ScSb2SeS3Br (Cm)

This crystal was derived from ScBi2S4Br (C2/m; itself a constructed crystal) by replacing Bi by Sb, then replacing 25% of the S by Se in an ordered pattern.

How was it computed?
The geometry is from r2SCAN (our DFT code, 500 eV cutoff) under symmetry constraints. Single-point runs followed with the hybrid HSE06 (VASP). Values from PBEsol (our DFT code) follow a separate relaxation.

Computing times, on virtual CPUs of a shared AMD EPYC server
Method | k-points | One run
r2SCAN (our DFT code) | 7×7×7 | 2.8 min on 1 CPU
PBEsol (our DFT code) | 7×7×7 | 94 s on 1 CPU
r2SCAN+D3(BJ)-ATM (our DFT code) | 7×7×7 | 86 s on 1 CPU
TASK (GPAW) | 7×7×7 | not given
HSE06 (VASP) | 4×4×4 | not given
One run is the wall time to compute the 8-atom cell from scratch, at fixed geometry with those k-points, plus any analysis of its bands, orbitals and charges, which differs between methods.

Spin-orbit coupling is left out of the properties listed below, though the crystal holds Sb. The formation energy's elemental references include the Br2 molecule and the S8 molecule.

Where are the atoms?
The crystal is monoclinic (Cm). Its primitive cell in JSON:
{"lattice_angstrom": [[0.0, -3.7853, 0.0], [-6.385, 1.8927, -0.0209], [-1.7665, 1.8927, -8.4137]], "species": ["Se", "S", "S", "S", "Sc", "Br", "Sb", "Sb"], "fractional": [[0.8319, 0.9708, 0.693], [0.1726, 0.0489, 0.2964], [0.6157, 0.2786, 0.9528], [0.3814, 0.7113, 0.0515], [0.0016, 0.996, 0.0072], [0.4991, 0.4972, 0.501], [0.7835, 0.3271, 0.2399], [0.2141, 0.6701, 0.7582]]}

What does the calculation predict?
Band gap (eV): r2SCAN gives 1.57, HSE06 gives 1.95, PBEsol gives 1.21
Formation energy (eV/atom): r2SCAN gives −0.980, PBEsol gives −0.886
Volume per atom (Å³): r2SCAN gives 25.40, PBEsol gives 23.62
Mean static permittivity: PBEsol gives 41.2

In r2SCAN the gap is indirect; the conduction edge is mainly Sb p and Sc d.

What is known of its stability?
At 0 K, r2SCAN finds no imaginary vibration at the zone centre. Its r2SCAN energy of mixing from ScSb2S4Br and ScSb2Se4Br in the C2/m structure is −8 meV/atom.